Relaxed surfaces of AgSbSe (Pbca)

Miller indices refer to the conventional cell with roughly a = 6.2 Å, b = 12.5 Å, c = 7.9 Å. A slab's termination, or an adsorbate's site, needn't be the most stable one. Unless it was free, the lattice is the bulk crystal's, which may come from another functional.

A (001) slab (16 Ag, 16 Sb and 16 Se atoms), relaxed in r2SCAN+rVV10:
48
Lattice="6.2083 0 0 0 12.4776 0 0 0 28.072" pbc="T T F"
Se 5.36 2.077 7.174
Sb 0.924 5.512 7.192
Se 3.953 8.316 7.174
Sb 2.181 11.751 7.192
Ag 4.791 4.417 8.175
Ag 4.522 10.656 8.175
Ag 1.505 1.751 8.273
Ag 1.599 7.989 8.273
Sb 4.005 0.768 8.934
Se 2.282 4.187 8.937
Sb 5.308 7.007 8.934
Se 0.822 10.426 8.937
Sb 0.899 0.777 11.162
Se 5.371 4.144 11.167
Sb 2.206 7.016 11.162
Se 3.941 10.383 11.167
Ag 4.657 1.753 11.948
Ag 4.656 7.991 11.948
Ag 1.612 4.469 12.033
Ag 1.492 10.708 12.033
Se 2.257 2.098 12.914
Sb 4.023 5.479 12.918
Se 0.847 8.337 12.914
Sb 5.29 11.718 12.918
Se 5.361 2.098 15.158
Sb 0.919 5.479 15.154
Se 3.951 8.337 15.158
Sb 2.185 11.718 15.154
Ag 4.716 4.469 16.039
Ag 4.596 10.708 16.039
Ag 1.552 1.753 16.124
Ag 1.552 7.991 16.124
Sb 4.003 0.777 16.91
Se 2.267 4.144 16.905
Sb 5.31 7.016 16.91
Se 0.837 10.383 16.905
Sb 0.9 0.768 19.138
Se 5.386 4.187 19.135
Sb 2.204 7.007 19.138
Se 3.926 10.426 19.135
Ag 4.609 1.751 19.799
Ag 4.704 7.989 19.799
Ag 1.687 4.417 19.897
Ag 1.417 10.656 19.897
Se 2.255 2.077 20.898
Sb 4.028 5.512 20.88
Se 0.849 8.316 20.898
Sb 5.285 11.751 20.88
